Relaxed surfaces of Tc4Mo18S47Nb3 (Cm)

Miller indices refer to the conventional cell with roughly a = 11.0 Å, b = 19.1 Å, c = 12.3 Å, beta = 90.0°. A slab's termination, or an adsorbate's site, needn't be the most stable one. Unless it was free, the lattice is the bulk crystal's, which may come from another functional.

A (001) slab (18 Mo, 3 Nb, 47 S and 4 Tc atoms, net moment 3 μB), relaxed in r2SCAN+rVV10 with the first 24 atoms held:
72
Lattice="11.0086 0 0 5.5043 9.5348 0 0 0 24.2785" pbc="T T F"
S 1.875 0 10.491
S 7.314 0 10.521
S 4.555 1.535 10.494
S 10.078 1.588 10.539
S 1.836 3.162 10.524
S 7.336 3.181 10.543
S 4.583 4.774 10.544
S 10.087 4.761 10.544
S 7.341 6.373 10.524
S 12.84 6.354 10.543
S 15.582 7.947 10.539
S 10.059 8 10.494
Tc 3.64 0 12.177
S 5.44 0 13.72
S 2.67 1.483 13.745
S 8.341 1.577 13.716
S 10.954 3.102 13.713
S 5.48 3.171 13.718
S 8.247 4.741 13.692
S 13.751 4.794 13.692
S 5.45 6.433 13.713
S 10.984 6.364 13.718
S 13.845 7.958 13.716
S 8.174 8.052 13.745
S 1.803 0 7.389
S 7.367 0 7.396
S 4.594 1.616 7.388
S 10.081 1.589 7.426
S 7.331 3.183 7.43
S 12.821 3.207 7.4
S 4.582 4.769 7.431
S 10.086 4.766 7.431
S 7.317 6.328 7.4
S 12.835 6.352 7.43
S 10.098 7.919 7.388
S 15.585 7.946 7.426
Mo 5.519 0 8.904
Mo 2.735 1.609 8.911
Mo 8.24 7.926 8.911
Mo 10.991 0 8.981
Mo 8.249 1.589 8.979
Mo 5.502 3.188 8.988
Mo 11.002 3.176 8.981
Mo 8.25 4.768 8.983
Mo 13.754 4.767 8.983
Mo 11.006 6.347 8.988
Mo 5.498 6.359 8.981
Mo 13.753 7.946 8.979
Nb 7.365 0 15.276
Mo 4.559 1.603 15.302
Tc 10.074 1.603 15.335
Mo 7.328 3.162 15.258
Nb 12.81 3.174 15.272
Mo 4.573 4.779 15.259
Mo 10.077 4.756 15.259
Nb 7.306 6.361 15.272
Mo 12.832 6.373 15.258
Mo 10.063 7.931 15.302
Tc 15.578 7.932 15.335
Tc 1.814 0 15.386
S 10.964 0 16.762
S 5.495 3.193 16.817
S 8.249 4.738 16.832
S 13.753 4.797 16.832
S 10.999 6.342 16.817
S 5.478 0 16.852
S 2.737 1.573 16.89
S 8.269 1.615 16.862
S 10.957 3.178 16.861
S 5.452 6.357 16.861
S 13.773 7.92 16.862
S 8.242 7.962 16.89
